Relaxed structures: Rh(001) on TiN(001) (rock salt structure)

The metal film is strained to fit the substrate, and the learned potential PET-MAD placed it. DFT then relaxed the substrate's upper half and the film's two nearest planes, with the rest of the film rigid.

The strained film alone (Rh52), relaxed in r2SCAN+rVV10:
52
Lattice="2.9876 8.9629 0 -8.9629 2.9876 0 0 0 25.5551" pbc="T T F"
Rh -0.493 0.662 14.166
Rh -2.102 2.73 14.166
Rh -5.779 3.19 14.166
Rh -0.034 4.339 14.166
Rh -3.711 4.799 14.166
Rh -7.388 5.258 14.166
Rh -1.642 6.407 14.166
Rh -5.32 6.867 14.166
Rh 0.426 8.016 14.166
Rh -3.251 8.476 14.166
Rh -6.928 8.935 14.166
Rh -1.183 10.084 14.166
Rh -4.86 10.544 14.166
Rh -2.335 0.891 16.047
Rh -0.267 2.499 16.047
Rh -3.944 2.959 16.047
Rh -7.621 3.419 16.047
Rh -1.875 4.568 16.047
Rh -5.552 5.027 16.047
Rh 0.193 6.176 16.047
Rh -3.484 6.636 16.047
Rh -7.161 7.096 16.047
Rh 2.261 7.785 16.047
Rh -1.416 8.245 16.047
Rh -5.093 8.704 16.047
Rh -3.024 10.313 16.047
Rh -0.497 0.661 17.982
Rh -2.106 2.729 17.982
Rh -5.783 3.189 17.982
Rh -0.038 4.338 17.982
Rh -3.715 4.798 17.982
Rh -7.392 5.257 17.982
Rh -1.646 6.406 17.982
Rh -5.323 6.866 17.982
Rh 0.422 8.015 17.982
Rh -3.255 8.475 17.982
Rh -6.932 8.934 17.982
Rh -1.187 10.083 17.982
Rh -4.864 10.543 17.982
Rh -2.336 0.891 19.876
Rh -0.267 2.499 19.876
Rh -3.945 2.959 19.876
Rh -7.622 3.419 19.876
Rh -1.876 4.568 19.876
Rh -5.553 5.027 19.876
Rh 0.192 6.176 19.876
Rh -3.485 6.636 19.876
Rh -7.162 7.096 19.876
Rh 2.261 7.785 19.876
Rh -1.417 8.245 19.876
Rh -5.094 8.704 19.876
Rh -3.025 10.313 19.876
